Relaxed structures from a DFT study of a Si dangling bond (backed by two Si and one O) near the interface of Al2O3 on Si(001)

They can include metastable forms and reference structures, such as a clean host or a free molecule. Learned potentials proposed many of the starting structures, and made any amorphous part.

A reaction's end (Al54H4O93Si104), relaxed in r2SCAN:
255
Lattice="10.8885 0 0 0 10.8885 0 0.0498 0.3116 31.9149" pbc="T T T"
O 1.408 4.22 0.005
O 4.015 7.108 0.128
Si 2.621 3.058 0.353
Si 5.286 6.159 0.401
Si 0.228 5.267 0.504
Si 5.997 10.432 0.491
Si 8.362 2.589 0.554
Si 7.775 8.817 0.637
Si 10.733 0.483 0.694
Si 3.008 8.273 0.746
H 4.85 4.951 1.331
Si 6.856 1.332 1.841
Si 1.36 6.939 1.799
Si 1.495 1.619 1.92
Si 9.564 4.16 1.88
Si 6.872 7.054 1.881
Si 9.524 9.731 1.891
Si 4.302 9.691 2.007
Si 3.797 3.989 2.126
Si 2.815 0.161 3.226
Si 5.49 2.763 3.206
Si 8.199 5.567 3.169
Si 0.025 8.303 3.173
Si 0.011 2.837 3.309
Si 2.679 5.651 3.316
Si 8.201 0.136 3.352
Si 5.524 8.283 3.387
Si 6.825 4.205 4.544
Si 1.409 9.665 4.546
Si 4.132 1.48 4.647
Si 9.546 6.949 4.567
Si 9.559 1.504 4.683
Si 1.355 4.232 4.653
Si 4.1 6.94 4.67
Si 6.879 9.642 4.719
Si 0.059 0.117 5.962
Si 5.48 0.126 6.027
Si 2.754 2.863 5.977
Si 8.176 2.882 5.979
Si 5.477 5.549 5.958
Si 10.892 5.601 5.985
Si 2.739 8.324 5.976
Si 8.236 8.272 6.021
Si 1.397 1.486 7.339
Si 4.118 4.214 7.333
Si 9.54 4.232 7.348
Si 6.835 6.91 7.343
Si 1.388 6.957 7.343
Si 9.6 9.66 7.345
Si 6.84 1.513 7.364
Si 4.097 9.655 7.363
Si 2.742 0.128 8.717
Si 8.227 0.136 8.695
Si 0.019 2.849 8.691
Si 5.466 2.874 8.707
Si 2.764 5.581 8.686
Si 8.195 5.578 8.722
Si 0.048 8.316 8.716
Si 5.472 8.285 8.701
Si 4.11 1.499 10.043
Si 1.39 4.219 10.034
Si 6.857 9.656 10.043
Si 9.562 1.493 10.095
Si 6.837 4.216 10.078
Si 4.124 6.922 10.079
Si 9.558 6.971 10.056
Si 1.385 9.664 10.102
Si 5.512 0.166 11.37
Si 2.733 2.838 11.389
Si 8.167 2.844 11.448
Si 0.034 5.603 11.375
Si 2.752 8.281 11.429
Si 8.203 8.31 11.443
Si 0.02 0.127 11.483
Si 5.525 5.597 11.452
Si 4.15 4.162 12.701
Si 9.53 4.28 12.716
Si 4.174 9.675 12.68
Si 1.394 1.509 12.815
Si 6.821 1.469 12.845
Si 1.37 6.921 12.79
Si 6.894 6.955 12.86
Si 9.51 9.669 12.86
Si 2.813 5.508 14.015
Si 10.834 2.931 14.065
Si 5.52 8.412 14.109
Si 2.845 10.979 14.067
Si 5.438 2.848 14.173
Si 8.263 5.561 14.236
Si 10.867 8.264 14.176
Si 8.141 11.023 14.287
Si 4.139 6.963 15.265
Si 1.433 4.182 15.372
Si 1.424 9.666 15.377
Si 9.489 1.649 15.53
Si 6.814 4.185 15.542
Si 4.09 1.459 15.566
Si 9.587 6.931 15.696
Si 6.755 9.671 15.728
Si 0.449 0.597 16.427
Si 2.152 2.275 16.578
Si 2.663 8.132 16.622
Si 5.674 5.894 16.651
Si 0.511 5.797 16.765
Si 7.945 2.723 17.047
Si 7.962 8.087 17.038
Si 5.582 0.422 17.103
O 1.566 7.01 17.173
O 6.841 6.888 17.302
O 6.956 1.377 17.516
H 4.873 5.352 17.766
O 3.596 8.718 17.791
H 0.136 0.309 17.855
O 2.203 2.351 18.24
O 0.426 5.029 18.21
O 8.512 8.745 18.402
O 8.279 3.35 18.474
O 5.183 0.372 18.74
Al 1.073 3.626 19.25
Al 1.617 0.852 19.288
O 1.515 10.026 19.274
Al 7.022 0.888 19.413
Al 3.742 8.272 19.452
O 8.784 0.614 19.601
O 2.517 4.674 19.579
O 5.446 7.629 19.584
O 0.346 2.053 19.68
Al 1.176 6.05 19.747
O 5.439 4.701 19.821
O 7.934 5.623 19.854
Al 8.652 9.639 19.933
Al 6.272 6.168 20.015
O 2.263 7.475 20.001
Al 7.627 3.786 20.145
O 10.704 7.209 20.087
O 6.583 2.297 20.318
O 6.911 10.167 20.32
Al 4.437 0.204 20.427
Al 0.87 8.783 20.351
O 2.893 1.048 20.516
Al 9.833 1.607 20.626
Al 3.92 4.431 20.566
O 0.303 4.679 20.58
Al 9.134 6.639 20.698
O 4.29 9.395 20.71
O 10.184 9.636 20.797
Al 6.035 8.707 20.976
O 8.095 8.115 21.085
O 9.076 3.141 21.157
O 4.144 3.039 21.621
O 6.115 6.636 21.769
O 5.233 0.734 21.93
O 10.621 0.939 22.041
O 6.937 4.066 22.048
O 3.422 5.5 21.995
Al 2.823 1.912 22.062
Al 5.858 2.505 22.065
Al 10.452 4.444 22.145
O 1.393 9.218 22.104
O 9.099 5.697 22.227
O 1.54 3.123 22.383
Al 10.657 10.043 22.511
Al 4.665 6.474 22.742
O 6.233 9.143 22.74
O 7.377 1.676 22.904
Al 8.223 8.453 22.885
Al 6.683 10.937 22.908
Al 8.338 3.125 22.966
Al 2.19 4.653 22.976
O 0.736 5.614 23.053
Al 7.237 5.583 23.091
O 10.012 8.311 23.171
O 8.37 10.226 23.247
O 2.184 0.896 23.332
O 3.995 7.97 23.256
O 10.082 3.177 23.443
Al 2.442 8.777 23.403
Al 0.44 1.814 23.511
Al 10.92 7 23.942
O 7.672 7.154 23.949
O 5.302 2.74 23.961
O 5.503 5.579 23.974
O 10.77 10.825 24.242
O 7.964 4.354 24.301
Al 4.995 9.187 24.269
O 3.005 4.15 24.436
O 5.752 10.835 24.5
O 1.478 7.852 24.569
Al 4.771 4.217 24.706
O 3.218 9.767 24.716
Al 9.153 10.491 24.834
Al 2.16 0.448 25.087
Al 5.091 1.431 25.085
O 1.054 2.066 25.298
O 10.272 6.162 25.351
Al 8.889 5.067 25.582
Al 7.417 7.687 25.636
O 5.728 8.297 25.632
O 3.461 1.581 25.687
O 8.575 9.051 25.693
Al 2.341 3.157 25.856
O 8.567 0.616 26.177
Al 2.014 8.451 26.192
O 7.742 6.107 26.43
O 1.457 10.232 26.44
O 4.522 4.356 26.482
O 5.888 2.024 26.559
O 1.866 4.904 26.588
O 3.483 7.45 26.737
O 9.886 4.229 26.803
Al 0.291 5.757 26.913
Al 3.422 5.719 27.051
Al 7.366 1.375 27.171
O 0.814 7.53 27.176
Al 5.2 8.122 27.397
Al 8.247 9.761 27.357
O 2.786 2.897 27.735
Al 4.748 2.87 27.684
O 7.262 8.3 27.668
Al 0.432 10.878 27.749
O 9.956 9.736 27.949
Al 9.678 2.987 27.985
O 7.965 2.659 28.165
O 5.662 6.544 28.214
Al 7.63 6.6 28.153
O 7.069 10.893 28.212
O 10.605 1.523 28.332
O 4.696 9.426 28.373
O 9.444 6.91 28.527
Al 10.659 8.146 28.477
O 0.512 5.251 28.682
O 4.46 1.357 28.779
Al 1.917 4.224 28.821
O 3.333 5.308 28.834
O 1.819 10.97 28.942
Al 2.734 1.572 28.989
O 5.619 3.788 28.964
Al 5.468 10.755 29.112
O 7.966 5.239 29.275
Al 5.021 5.412 29.381
Al 7.31 3.646 29.527
Al 9.814 5.426 29.614
O 9.882 3.527 29.676
O 1.612 2.731 29.838
O 0.584 8.605 29.877
Al 10.839 2.094 30.174
Al 1.406 9.971 30.38
O 5.715 10.889 30.834
O 0.396 0.457 31.031
O 5.631 5.706 30.959
O 7.53 3.187 31.163
O 10.26 6.028 31.175
H 8.223 8.699 31.177
O 2.603 9.629 31.527
O 9.784 2.003 31.892

A reaction's end (Al54H4O93Si104), relaxed in r2SCAN:
255
Lattice="10.8885 0 0 0 10.8885 0 0.0498 0.3116 31.9149" pbc="T T T"
O 4.063 7.208 0.023
Si 2.623 3.036 0.289
Si 8.378 2.59 0.546
Si 0.236 5.257 0.475
Si 5.082 6 0.475
Si 6.003 10.381 0.485
Si 7.752 8.734 0.642
Si 10.725 0.462 0.678
Si 3.029 8.291 0.703
Si 3.791 4.467 1.732
Si 6.933 1.261 1.822
Si 1.384 6.941 1.77
Si 6.789 6.963 1.845
Si 1.487 1.627 1.883
Si 9.576 4.161 1.871
Si 9.522 9.687 1.86
Si 4.308 9.685 2.006
H 5.056 3.624 2.214
Si 8.215 5.585 3.148
Si 0.047 8.299 3.148
Si 2.815 0.172 3.185
Si 5.72 2.631 3.317
Si 0.024 2.835 3.292
Si 2.677 5.687 3.339
Si 8.256 0.095 3.361
Si 5.543 8.271 3.371
Si 1.427 9.671 4.527
Si 4.114 1.5 4.614
Si 1.366 4.234 4.636
Si 6.906 4.231 4.582
Si 9.566 6.955 4.552
Si 9.589 1.5 4.679
Si 4.119 6.962 4.676
Si 6.889 9.633 4.707
Si 0.085 0.115 5.956
Si 5.497 0.145 5.997
Si 2.767 2.886 5.971
Si 8.221 2.871 6.003
Si 0.022 5.607 5.972
Si 5.491 5.557 5.958
Si 2.753 8.339 5.976
Si 8.254 8.275 6.012
Si 1.42 1.49 7.33
Si 4.136 4.222 7.333
Si 6.856 6.916 7.338
Si 1.401 6.965 7.335
Si 9.615 9.665 7.337
Si 6.85 1.516 7.361
Si 9.573 4.244 7.354
Si 4.112 9.676 7.35
Si 2.761 0.139 8.716
Si 8.241 0.139 8.69
Si 0.045 2.854 8.69
Si 5.48 2.88 8.706
Si 2.779 5.592 8.68
Si 8.212 5.583 8.722
Si 0.06 8.321 8.71
Si 5.49 8.299 8.687
Si 4.124 1.508 10.044
Si 1.41 4.228 10.032
Si 6.872 9.662 10.039
Si 9.576 1.501 10.088
Si 6.852 4.223 10.075
Si 4.138 6.936 10.069
Si 9.572 6.979 10.054
Si 1.398 9.671 10.095
Si 5.526 0.172 11.367
Si 2.748 2.846 11.39
Si 8.181 2.85 11.444
Si 0.048 5.608 11.372
Si 5.537 5.606 11.445
Si 2.764 8.289 11.423
Si 8.214 8.316 11.441
Si 0.031 0.134 11.477
Si 4.163 4.173 12.7
Si 9.543 4.286 12.712
Si 4.184 9.683 12.676
Si 1.404 1.516 12.811
Si 6.833 1.476 12.842
Si 1.382 6.928 12.786
Si 6.904 6.962 12.858
Si 9.521 9.677 12.856
Si 2.822 5.514 14.014
Si 10.842 2.936 14.062
Si 5.528 8.418 14.106
Si 2.854 10.987 14.063
Si 5.449 2.855 14.171
Si 8.272 5.565 14.231
Si 10.876 8.27 14.171
Si 8.15 0.14 14.285
Si 4.147 6.97 15.264
Si 1.44 4.187 15.369
Si 1.433 9.672 15.371
Si 9.495 1.655 15.528
Si 6.825 4.189 15.54
Si 4.096 1.468 15.564
Si 9.593 6.937 15.69
Si 6.761 9.677 15.725
Si 0.456 0.602 16.421
Si 2.156 2.281 16.578
Si 5.679 5.896 16.648
Si 2.669 8.137 16.619
Si 0.515 5.803 16.761
Si 7.949 2.724 17.049
Si 7.965 8.092 17.034
Si 5.583 0.428 17.102
O 1.57 7.015 17.165
O 6.844 6.895 17.296
O 6.957 1.38 17.515
H 0.139 0.311 17.848
H 4.879 5.351 17.762
O 3.596 8.722 17.793
O 2.197 2.355 18.24
O 0.426 5.035 18.204
O 8.514 8.747 18.398
O 8.281 3.351 18.476
O 5.179 0.377 18.737
Al 1.61 0.853 19.288
Al 1.06 3.629 19.251
O 1.505 10.028 19.273
Al 7.017 0.887 19.415
Al 3.738 8.269 19.452
O 8.779 0.612 19.601
O 2.502 4.673 19.59
O 5.44 7.623 19.588
O 0.338 2.053 19.677
O 5.422 4.704 19.822
Al 1.166 6.051 19.752
O 7.926 5.62 19.859
Al 8.646 9.636 19.934
Al 6.263 6.163 20.028
O 2.255 7.476 19.999
Al 7.628 3.782 20.149
O 10.696 7.211 20.09
O 6.577 2.299 20.316
O 6.905 10.162 20.312
Al 4.429 0.206 20.426
Al 0.863 8.785 20.352
O 2.885 1.05 20.517
Al 9.828 1.604 20.628
Al 3.908 4.431 20.572
O 0.275 4.683 20.572
Al 9.129 6.633 20.705
O 4.284 9.397 20.705
O 10.176 9.636 20.798
Al 6.027 8.708 20.975
O 8.088 8.111 21.086
O 9.069 3.135 21.161
O 4.134 3.037 21.625
O 6.108 6.632 21.777
O 5.231 0.732 21.925
O 10.617 0.936 22.041
O 6.929 4.064 22.049
O 3.412 5.501 21.999
Al 2.806 1.918 22.061
Al 5.85 2.504 22.067
Al 10.449 4.437 22.148
O 1.384 9.219 22.107
O 9.091 5.691 22.233
O 1.523 3.131 22.372
Al 10.646 10.04 22.514
Al 4.656 6.472 22.748
O 6.224 9.142 22.739
O 7.369 1.675 22.906
Al 8.212 8.45 22.889
Al 6.674 10.936 22.912
Al 8.329 3.124 22.97
Al 2.181 4.653 22.98
O 0.728 5.614 23.052
Al 7.225 5.58 23.097
O 10.002 8.309 23.173
O 8.36 10.224 23.247
O 2.172 0.905 23.336
O 3.985 7.969 23.257
O 10.073 3.172 23.448
Al 2.432 8.775 23.406
Al 0.424 1.806 23.521
Al 10.908 6.997 23.945
O 5.294 2.736 23.965
O 5.492 5.573 23.979
O 7.66 7.152 23.955
O 10.753 10.828 24.243
O 7.951 4.351 24.305
Al 4.984 9.185 24.273
O 2.995 4.136 24.434
O 5.742 10.833 24.502
O 1.468 7.849 24.571
Al 4.759 4.211 24.711
O 3.21 9.771 24.71
Al 9.138 10.492 24.837
Al 2.155 0.448 25.091
Al 5.08 1.428 25.091
O 1.044 2.062 25.306
O 10.256 6.158 25.351
Al 8.87 5.067 25.587
Al 7.401 7.686 25.645
O 5.711 8.292 25.636
O 3.451 1.58 25.697
O 8.56 9.052 25.697
Al 2.328 3.159 25.866
O 8.554 0.619 26.178
Al 1.997 8.441 26.199
O 7.722 6.102 26.438
O 1.441 10.223 26.434
O 4.502 4.351 26.486
O 5.875 2.021 26.564
O 1.851 4.904 26.571
O 3.467 7.442 26.744
O 9.868 4.227 26.804
Al 0.279 5.745 26.912
Al 3.4 5.709 27.062
Al 7.353 1.372 27.177
O 0.796 7.519 27.175
Al 5.181 8.114 27.405
Al 8.236 9.755 27.363
Al 4.732 2.866 27.69
O 7.246 8.294 27.667
Al 0.416 10.876 27.74
O 2.769 2.898 27.751
Al 9.656 2.985 27.985
O 9.946 9.727 27.956
O 7.945 2.657 28.173
O 5.646 6.542 28.239
Al 7.606 6.595 28.164
O 7.059 10.886 28.214
O 10.576 1.515 28.324
O 4.679 9.426 28.37
O 9.425 6.905 28.532
Al 10.647 8.135 28.481
O 0.497 5.24 28.682
O 4.448 1.349 28.783
O 3.311 5.304 28.843
Al 1.899 4.216 28.861
O 1.803 10.966 28.931
Al 2.722 1.565 28.999
O 5.601 3.785 28.964
Al 5.458 10.748 29.113
O 7.948 5.235 29.287
Al 4.998 5.407 29.408
Al 7.285 3.644 29.538
Al 9.795 5.421 29.614
O 9.864 3.522 29.677
O 1.578 2.706 29.841
O 0.594 8.581 29.873
Al 10.807 2.076 30.163
Al 1.39 9.966 30.366
O 5.725 10.878 30.835
O 0.36 0.436 31.009
O 5.566 5.63 31.005
O 7.52 3.172 31.172
O 10.242 6.033 31.173
H 8.21 8.659 31.173
O 2.573 9.686 31.543
O 1.442 4.518 31.838
O 9.785 1.998 31.884

A reaction's end (Al54H4O93Si104), relaxed in r2SCAN:
255
Lattice="10.8885 0 0 0 10.8885 0 0.0498 0.3116 31.9149" pbc="T T T"
O 4.016 7.109 0.127
Si 2.697 3.154 0.329
Si 10.466 0.247 0.541
Si 0.256 5.292 0.477
Si 5.066 5.906 0.541
Si 5.985 10.431 0.485
Si 8.352 2.591 0.563
Si 7.668 8.722 0.631
Si 3.017 8.267 0.731
H 0.853 0.679 1.303
Si 6.848 1.34 1.839
Si 1.375 6.949 1.801
Si 9.585 4.178 1.85
Si 4.04 4.278 1.933
Si 6.766 6.948 1.858
Si 9.399 9.612 1.923
Si 4.304 9.697 2.001
Si 1.781 1.919 2.088
Si 5.508 2.859 3.139
Si 8.216 5.594 3.152
Si 0.046 8.309 3.174
Si 2.898 0.211 3.263
Si 0.011 2.875 3.31
Si 2.713 5.647 3.291
Si 8.185 0.149 3.354
Si 5.53 8.28 3.377
Si 6.861 4.224 4.531
Si 1.423 9.714 4.528
Si 4.207 1.562 4.642
Si 1.387 4.267 4.647
Si 9.562 6.962 4.565
Si 9.577 1.504 4.67
Si 4.094 6.961 4.663
Si 6.874 9.646 4.717
Si 5.495 5.572 5.938
Si 0.077 0.138 5.963
Si 5.514 0.169 6.023
Si 2.779 2.891 5.971
Si 8.201 2.898 5.968
Si 0.028 5.627 5.982
Si 8.25 8.29 6.015
Si 2.749 8.359 5.964
Si 1.42 1.511 7.332
Si 4.141 4.243 7.326
Si 9.562 4.252 7.338
Si 6.847 6.928 7.333
Si 1.406 6.989 7.338
Si 4.112 9.692 7.346
Si 9.614 9.677 7.34
Si 6.874 1.536 7.369
Si 2.758 0.151 8.713
Si 8.251 0.155 8.698
Si 0.039 2.872 8.686
Si 5.485 2.896 8.7
Si 2.785 5.609 8.678
Si 8.21 5.595 8.712
Si 0.061 8.336 8.714
Si 5.486 8.313 8.685
Si 4.127 1.521 10.037
Si 1.41 4.244 10.026
Si 9.57 6.989 10.05
Si 6.872 9.675 10.036
Si 9.583 1.515 10.093
Si 6.854 4.237 10.073
Si 4.141 6.949 10.071
Si 1.4 9.685 10.098
Si 5.526 0.184 11.365
Si 2.749 2.858 11.384
Si 8.182 2.862 11.444
Si 0.048 5.62 11.37
Si 5.539 5.618 11.446
Si 2.766 8.3 11.425
Si 8.214 8.326 11.438
Si 0.036 0.146 11.481
Si 4.165 4.182 12.697
Si 9.544 4.297 12.712
Si 4.187 9.693 12.676
Si 1.41 1.528 12.811
Si 6.834 1.487 12.841
Si 1.383 6.938 12.785
Si 6.907 6.971 12.858
Si 9.523 9.686 12.855
Si 2.823 5.523 14.012
Si 10.845 2.945 14.062
Si 5.53 8.426 14.106
Si 2.857 10.996 14.064
Si 5.45 2.864 14.17
Si 8.274 5.574 14.233
Si 10.878 8.279 14.171
Si 8.151 0.149 14.282
Si 4.149 6.977 15.263
Si 1.444 4.195 15.37
Si 1.436 9.679 15.371
Si 9.498 1.662 15.527
Si 6.827 4.197 15.542
Si 4.1 1.475 15.565
Si 9.597 6.945 15.691
Si 6.765 9.684 15.725
Si 0.459 0.608 16.419
Si 2.159 2.287 16.577
Si 5.683 5.905 16.649
Si 2.671 8.142 16.62
Si 0.518 5.808 16.762
Si 7.97 8.098 17.034
Si 5.587 0.431 17.101
Si 7.952 2.728 17.05
O 1.572 7.021 17.166
O 6.848 6.902 17.297
O 6.961 1.383 17.516
H 0.144 0.318 17.847
H 4.885 5.362 17.766
O 3.597 8.724 17.797
O 2.196 2.356 18.241
O 0.429 5.038 18.206
O 8.516 8.751 18.402
O 8.286 3.348 18.48
O 5.185 0.374 18.738
Al 1.06 3.627 19.25
Al 1.611 0.851 19.286
O 1.501 10.027 19.275
Al 7.019 0.884 19.415
Al 3.738 8.266 19.455
O 8.78 0.609 19.605
O 2.503 4.671 19.591
O 5.44 7.619 19.594
O 0.34 2.051 19.681
O 5.423 4.697 19.823
Al 1.166 6.049 19.752
O 7.925 5.615 19.861
Al 8.647 9.635 19.938
Al 6.263 6.157 20.028
O 2.254 7.473 20.002
O 10.696 7.208 20.093
Al 7.63 3.777 20.151
O 6.58 2.294 20.32
O 6.906 10.162 20.321
Al 4.433 0.202 20.426
Al 0.862 8.782 20.353
O 2.887 1.045 20.515
Al 9.831 1.599 20.631
Al 3.909 4.425 20.572
O 0.278 4.68 20.574
Al 9.128 6.629 20.705
O 4.285 9.393 20.709
O 10.175 9.63 20.805
Al 6.028 8.705 20.978
O 8.085 8.107 21.089
O 9.073 3.132 21.166
O 4.135 3.032 21.628
O 6.109 6.621 21.781
O 5.229 0.727 21.93
O 10.619 0.93 22.046
O 3.412 5.495 21.999
Al 2.81 1.909 22.062
Al 5.851 2.497 22.069
O 6.93 4.055 22.052
Al 10.445 4.429 22.147
O 1.386 9.215 22.109
O 9.09 5.688 22.235
O 1.52 3.117 22.37
Al 10.648 10.033 22.517
O 6.223 9.135 22.744
Al 4.656 6.463 22.751
O 7.371 1.665 22.908
Al 8.213 8.442 22.892
Al 6.672 10.928 22.914
Al 8.329 3.115 22.973
Al 2.18 4.641 22.974
O 0.727 5.602 23.053
Al 7.225 5.573 23.097
O 10.003 8.302 23.177
O 2.181 0.898 23.342
O 3.988 7.961 23.263
O 8.357 10.214 23.256
Al 2.435 8.769 23.405
Al 0.428 1.803 23.52
O 10.073 3.166 23.453
Al 10.908 6.986 23.945
O 5.297 2.724 23.969
O 5.49 5.565 23.984
O 7.659 7.145 23.959
O 10.756 10.818 24.247
O 7.949 4.342 24.306
Al 4.988 9.175 24.279
O 3 4.11 24.418
O 5.742 10.825 24.508
O 1.471 7.838 24.566
Al 4.756 4.2 24.708
O 3.212 9.76 24.719
Al 9.141 10.48 24.841
Al 2.158 0.444 25.095
Al 5.08 1.421 25.096
O 1.046 2.053 25.307
O 10.249 6.151 25.349
Al 8.867 5.06 25.587
Al 7.403 7.674 25.648
O 5.714 8.285 25.648
O 3.454 1.576 25.719
O 8.563 9.04 25.704
Al 2.319 3.165 25.864
O 8.566 0.605 26.189
Al 2.006 8.427 26.191
O 7.714 6.088 26.441
O 1.444 10.21 26.434
O 4.486 4.335 26.486
O 1.849 4.913 26.517
O 5.883 2.018 26.566
O 9.868 4.218 26.803
O 3.473 7.428 26.755
Al 0.284 5.724 26.902
Al 3.378 5.694 27.064
Al 7.358 1.364 27.177
O 0.803 7.5 27.162
Al 5.183 8.097 27.416
Al 8.236 9.742 27.368
Al 4.725 2.86 27.682
O 7.255 8.28 27.681
Al 0.413 10.857 27.731
O 2.736 2.903 27.767
Al 9.667 2.976 27.983
O 9.949 9.71 27.968
O 7.958 2.643 28.178
Al 7.609 6.577 28.168
O 7.058 10.878 28.215
O 10.601 1.509 28.313
O 5.655 6.533 28.264
O 4.681 9.412 28.381
O 9.439 6.87 28.512
Al 10.652 8.108 28.462
O 0.515 5.201 28.675
O 4.439 1.339 28.763
Al 1.911 4.19 28.942
O 3.308 5.29 28.85
O 1.799 10.936 28.932
Al 2.716 1.536 28.972
O 5.598 3.775 28.96
Al 5.456 10.743 29.11
O 7.959 5.215 29.291
Al 4.994 5.397 29.426
Al 7.278 3.631 29.532
Al 9.808 5.401 29.609
O 9.892 3.496 29.683
O 1.608 2.651 29.9
O 0.618 8.511 29.854
Al 10.822 2.045 30.147
Al 1.403 9.899 30.34
O 5.705 10.907 30.829
O 0.249 0.328 30.935
O 5.533 5.593 31.034
O 7.539 3.153 31.155
O 10.264 6.027 31.157
H 8.191 8.669 31.175
O 2.572 9.642 31.535
O 1.513 4.596 31.849
O 9.777 1.96 31.908
